Relaxed structures: amorphous Co54B26Fe20

A learned potential made each cell by melting and quenching, and DFT then relaxed it at 0 K.

A cell of the glass, with its volume free (26 B, 54 Co and 20 Fe atoms), relaxed in r2SCAN:
100
Lattice="9.8746 0 0 0 9.8746 0 0 0 9.8746" pbc="T T T"
Co 8.692 7.062 0.205
B 4.418 5.968 0.251
B 8.703 3.555 0.489
Fe 5.173 3.915 0.523
Co 1.22 6.932 0.484
Co 6.119 7.188 0.521
B 6.332 0.728 0.585
Co 7.295 5.099 0.631
Co 2.122 0.882 0.734
Fe 0.162 9.212 0.77
Fe 1.019 3.057 1.017
Co 3.627 7.642 1.088
Co 7.67 9.009 1.108
B 5.501 9.085 1.055
Co 6.994 2.539 1.15
Co 2.826 4.91 1.213
Co 9.212 1.552 1.325
Co 9.797 5.206 1.308
Fe 4.681 1.729 1.553
B 6.413 4.206 2.308
Co 5.045 5.77 2.257
B 1.007 0.818 2.373
Co 9.351 7.548 2.405
Co 1.726 8.655 2.448
Co 3.839 9.615 2.431
Fe 8.55 3.792 2.636
Co 6.588 0.445 2.656
Co 2.592 2.199 2.664
Co 7.443 6.29 2.736
Fe 1.514 6.333 2.792
Co 5.661 8.053 2.778
Co 4.533 3.593 3.029
B 8.235 1.641 3.107
B 3.058 4.896 3.203
Co 1.064 3.987 3.342
Co 9.323 9.816 3.256
Co 3.502 7.091 3.551
Co 6.62 2.596 3.664
Co 9.551 5.793 4.128
Co 2.04 0.391 4.152
Co 4.659 1.287 4.189
Co 6.389 4.734 4.315
B 9.714 7.996 4.329
B 5.856 9.415 4.288
Fe 0.27 1.957 4.408
B 4.351 5.334 4.362
Co 7.661 8.36 4.394
B 7.677 6.297 4.834
Co 4.004 8.891 4.821
Co 5.657 6.925 4.874
Fe 2.834 2.936 4.963
B 5.091 3.13 4.964
Co 8.506 3.561 4.974
Co 2.328 5.292 5.04
Fe 7.467 0.861 5.056
Fe 1.71 7.809 5.238
B 3.374 0.778 5.609
Co 0.069 9.574 5.687
B 9.285 5.146 6.097
Co 9.087 7.144 6.125
Co 4.891 4.745 6.242
B 7.158 7.468 6.184
Fe 3.72 6.881 6.281
Co 6.6 2.851 6.396
Fe 5.78 9.071 6.428
Co 1.704 1.379 6.548
Co 0.666 3.618 6.539
Co 7.267 5.335 6.631
Co 8.907 1.713 6.731
Co 4.34 2.161 6.696
B 8.549 3.738 7.034
Fe 1.231 5.98 6.954
B 5.683 6.77 6.966
Co 8.117 9.24 7.109
B 1.494 9.373 7.219
Co 3.524 9.557 7.24
B 6.918 1.001 7.279
Co 2.893 4.046 7.262
B 2.278 7.845 7.375
B 4.886 3.644 8.127
Fe 0.229 7.857 8.191
B 1.499 2.444 8.305
Fe 7.315 7.225 8.27
Co 0.327 0.533 8.516
B 2.414 0.865 8.489
Fe 9.128 5.332 8.457
Co 5.533 5.517 8.522
Co 4.602 7.832 8.529
Fe 5.607 1.793 8.746
Co 9.484 2.869 8.72
Fe 7.149 3.643 8.65
Fe 2.809 6.403 8.748
Co 6.356 9.318 8.884
Co 1.422 4.475 9.046
B 3.7 4.633 9.119
B 8.537 8.978 9.087
Co 7.983 1.091 9.151
Co 2.228 8.787 9.236
Fe 3.304 2.619 9.403
Co 4.189 0.147 9.69

A cell of the glass, with its volume free (26 B, 54 Co and 20 Fe atoms), relaxed in r2SCAN:
100
Lattice="9.8636 0 0 0 9.8636 0 0 0 9.8636" pbc="T T T"
Co 5.407 2.559 0.161
Fe 6.111 6.545 0.267
Fe 7.111 4.04 0.365
Co 3.231 4.176 0.407
Fe 3.456 6.867 0.444
Fe 8.458 5.908 0.736
Co 0.964 5.217 0.842
Co 1.465 8.256 0.833
Co 7.483 8.443 0.791
Fe 3.311 1.839 0.923
Co 9.296 3.214 0.95
Co 5.832 0.391 0.976
Co 8.174 1.045 0.983
B 9.372 7.702 0.968
B 5.329 8.225 1.114
Co 1.117 0.897 1.293
B 4.703 5.405 1.349
Co 3.547 9.283 1.488
B 5.19 1.906 2.114
Fe 1.564 3.266 2.253
Co 4.536 3.684 2.304
Co 9.282 9.203 2.292
Co 7.049 2.85 2.4
Co 6.441 5.241 2.41
Fe 2.76 5.486 2.455
B 2.653 7.718 2.494
B 7.283 9.445 2.543
B 5.477 9.037 2.617
Co 8.976 4.609 2.733
Fe 0.568 6.837 2.707
Co 4.723 7.153 2.704
Co 7.986 7.053 2.802
Co 9.588 1.633 2.988
Fe 3.484 1.51 3.327
Co 1.625 9.339 3.304
Co 5.974 0.832 3.529
B 3.142 3.581 3.714
B 8.074 0.222 4.001
B 0.046 3.422 3.988
Fe 4.479 5.195 4.224
B 6.24 6.482 4.161
Fe 3.964 9.009 4.178
Co 6.575 8.453 4.251
Co 1.542 4.747 4.447
Co 2.479 7.005 4.409
Co 9.353 8.291 4.443
Co 8.089 2.373 4.463
Fe 5.583 3.002 4.479
Co 7.278 4.743 4.536
Co 1.562 2.304 4.596
B 2.502 0.52 4.88
Fe 9.387 5.994 4.873
Fe 9.756 0.666 5.452
Co 4.805 7.168 5.592
Co 4.498 0.883 5.684
Fe 6.823 0.962 5.735
B 7.885 8.948 5.742
Fe 3.526 3.165 5.76
Co 1.687 8.822 5.78
Co 9.54 3.633 5.923
Co 7.305 6.86 6.017
Co 3.099 5.46 6.177
B 8.114 4.99 6.377
B 2.825 7.411 6.5
B 8.534 1.981 6.647
B 5.351 2.51 6.646
Co 7.171 3.291 6.613
Fe 5.396 4.917 6.598
Co 2.21 1.237 6.688
Co 0.957 6.131 6.683
Co 6.02 8.821 6.747
Co 9.463 8.159 6.793
Co 1.66 3.66 7.08
B 8.844 6.306 7.287
Co 3.723 9.318 7.332
B 0.786 9.729 7.424
Co 8.176 0.173 7.468
B 5.97 6.854 7.732
Co 0.234 1.78 7.761
B 3.475 4.34 7.757
Co 4.048 6.92 7.969
Co 5.806 1.036 8.074
Co 3.775 2.386 8.177
B 6.094 3.228 8.242
Co 7.308 5.312 8.214
Co 1.77 8.059 8.164
Co 7.645 7.773 8.391
Fe 9.506 4.291 8.498
Co 2.112 5.546 8.651
Co 7.891 2.245 8.773
Fe 4.959 4.847 9.024
Co 9.857 6.807 8.972
Co 2.092 0.528 9.052
Co 5.371 8.65 9.08
B 7.212 9.842 9.212
B 4.21 0.522 9.288
B 3.283 8.732 9.304
Fe 9.534 9.335 9.321
Co 1.476 3.01 9.444
B 9.762 1.624 9.652

A cell of the glass, with its volume free (26 B, 54 Co and 20 Fe atoms), relaxed in r2SCAN:
100
Lattice="9.8637 0 0 0 9.8637 0 0 0 9.8637" pbc="T T T"
Co 7.306 5.805 0.102
Co 0.048 8.297 0.126
Co 5.299 7.166 0.2
B 8.687 3.944 0.284
Co 6.695 3.405 0.449
Co 2.678 7.05 0.444
B 0.898 0.176 0.495
B 1.901 4.994 0.514
B 5.872 9.615 0.638
B 4.74 3.208 0.875
B 2.583 0.629 1.127
Co 0.56 3.63 1.222
Fe 4.008 5.191 1.21
Co 7.971 0.267 1.338
Co 4.09 9.078 1.362
Co 2.989 2.686 1.719
Co 0.785 6.518 1.848
Fe 8.5 7.553 1.777
Fe 5.536 1.44 1.915
Co 8.558 5.115 2.017
Co 0.638 1.373 2.104
Co 8.24 2.59 2.101
B 4.547 7.254 2.071
Co 6.358 6.376 2.234
Fe 1.489 8.779 2.193
B 2.863 7.031 2.448
Fe 6.267 8.8 2.547
Fe 6.066 3.963 2.697
Fe 1.981 4.731 2.698
B 3.926 4.029 2.986
Co 2.999 0.621 3.052
B 0.112 3.4 3.152
Fe 8.927 9.592 3.339
B 0.141 7.713 3.487
B 9.728 5.94 3.605
Fe 4.413 5.946 3.66
Fe 6.919 1.543 3.786
B 1.076 0.714 3.936
Co 4.425 2.412 3.9
Co 3.935 8.392 3.859
B 4.968 0.36 4.027
Co 1.862 2.593 4.076
Co 8.166 4.265 4.102
B 6.575 5.594 4.082
Co 1.885 6.61 4.107
Co 7.993 7.107 4.075
Co 9.238 1.954 4.436
Co 0.634 4.548 4.823
Co 1.512 8.869 4.755
Co 6.608 9.149 4.825
Co 3.125 4.459 4.855
Co 5.629 4.189 5.164
Co 3.164 0.851 5.278
Fe 5.674 6.86 5.527
Fe 0.069 7.037 5.595
B 7.571 1.019 5.749
Co 8.908 9.346 5.659
Co 5.497 1.396 5.8
Fe 0.963 1.041 6.038
B 3.985 2.875 5.951
Co 7.411 3.075 6.022
Co 3.189 7.105 5.956
B 7.623 7.732 6.041
B 1.88 5.561 6.143
Co 7.831 5.63 6.151
Fe 4.718 9.027 6.252
Co 9.641 3.245 6.489
B 0.703 8.805 6.625
Co 2.097 3.465 6.776
Fe 4.143 5.075 6.857
B 6.288 4.856 7.133
Co 2.622 9.192 7.077
Co 0.121 5.439 7.24
B 6.768 1.726 7.311
Fe 6.974 9.439 7.303
Co 8.696 1.413 7.438
Co 3.279 1.55 7.574
Co 5.299 3.06 7.619
Co 8.841 7.82 7.716
B 5.25 0.977 7.796
B 0.901 1.979 7.825
Co 6.373 7.015 7.823
Co 1.306 7.466 8.019
Co 7.896 3.955 8.228
B 8.14 5.978 8.159
Co 3.865 7.275 8.155
Co 0.574 0.05 8.308
Fe 2.353 5.481 8.421
Fe 0.664 3.785 8.787
Co 4.988 9.142 8.759
B 8.539 9.679 8.856
Co 5.29 5.036 9.001
Co 3.373 3.547 9.195
Fe 6.824 1.136 9.264
Co 2.569 9.197 9.402
Co 1.762 1.858 9.641
Co 9.724 5.875 9.609
Fe 9.2 1.827 9.721
Co 7.288 8.354 9.681
Co 4.277 1.341 9.769

A cell of the glass, with its volume free (26 B, 54 Co and 20 Fe atoms), relaxed in r2SCAN:
100
Lattice="9.8404 0 0 0 9.8404 0 0 0 9.8404" pbc="T T T"
B 1.032 4.363 0.088
Co 9.168 5.565 0.098
Co 0.941 0.803 0.263
Co 8.048 7.738 0.279
Co 0.7 7.859 0.437
B 1.515 2.708 0.54
Co 2.836 9.125 0.669
Fe 4.91 0.105 0.804
Co 3.007 4.113 0.86
Co 6 2.168 0.961
Fe 8.559 1.539 1.125
Fe 7.558 3.925 1.238
Co 5.299 4.745 1.197
Co 5.819 7.39 1.184
B 7.428 6.099 1.471
Fe 3.532 6.59 1.542
Co 9.775 3.662 1.632
B 9.107 6.843 1.808
B 4.474 3.013 1.93
Fe 1.183 5.693 1.95
Co 6.952 9.652 1.905
Co 2.896 1.764 1.988
Fe 9.475 9.073 2.105
B 1.658 9.835 2.158
B 1.82 3.406 2.383
B 7.052 1.785 2.701
Co 0.63 1.665 2.761
Co 2.15 7.949 2.793
Fe 4.609 8.608 2.85
Co 5.1 1.164 3.034
Co 5.818 5.853 3.112
Co 6.004 3.494 3.233
Co 3.462 4.429 3.243
Co 8.385 5.321 3.156
Fe 7.563 7.745 3.197
Co 8.491 2.899 3.649
B 3.996 6.638 3.623
Co 0.173 7.007 3.721
Co 8.386 0.529 3.765
Co 0.779 4.208 3.89
B 6.302 9.543 3.877
Fe 3.002 0.434 3.983
B 2.244 2.62 4
Co 0.816 9.458 4.146
Fe 2.214 6.023 4.517
B 6.929 6.326 4.7
B 9.023 8.51 4.686
Co 4.314 2.609 4.804
Co 5.428 7.588 4.804
Fe 6.629 1.776 4.955
Co 3.13 8.057 4.994
Co 7.248 4.44 5.142
Co 0.54 2.097 5.157
B 9.236 3.999 5.332
Fe 4.726 5.254 5.294
Co 4.934 0.055 5.527
Co 7.223 8.926 5.5
B 2.534 1.647 5.622
Co 8.591 6.804 5.709
Co 2.38 3.705 5.814
B 1.18 0.349 5.959
Co 0.585 5.472 6.047
Co 0.973 7.958 6.023
Co 9.063 0.312 6.119
Co 8.419 2.597 6.545
Co 2.847 9.673 6.652
Co 6.044 3.567 6.846
Co 6.58 6.367 6.762
B 0.465 3.603 6.9
B 3.962 4.069 7.028
Fe 4.409 7.519 6.972
Fe 4.06 1.978 7.143
Fe 2.653 5.872 7.074
B 6.049 8.863 7.097
Co 6.581 0.999 7.18
Fe 1.37 1.745 7.546
Co 8.449 4.833 7.472
B 5.021 5.379 7.492
Co 8.105 8.586 7.717
Co 0.125 6.907 7.982
Fe 0.62 9.25 8.058
B 0.617 4.938 8.193
B 7.958 6.671 8.295
Co 4.541 9.658 8.323
Fe 8.776 1.082 8.393
Co 2.33 3.733 8.368
Fe 2.554 7.956 8.431
B 2.474 0.244 8.657
Co 6.054 7.713 8.716
Co 7.199 2.857 8.806
B 5.472 1.619 8.853
Co 9.665 3.101 8.969
Co 4.852 3.67 8.961
Co 6.692 5.418 9.246
Co 4.219 5.998 9.222
Co 6.914 0.108 9.395
Fe 3.404 1.819 9.548
Co 1.918 6.003 9.46
B 4.325 7.989 9.705
B 9.036 9.427 9.817
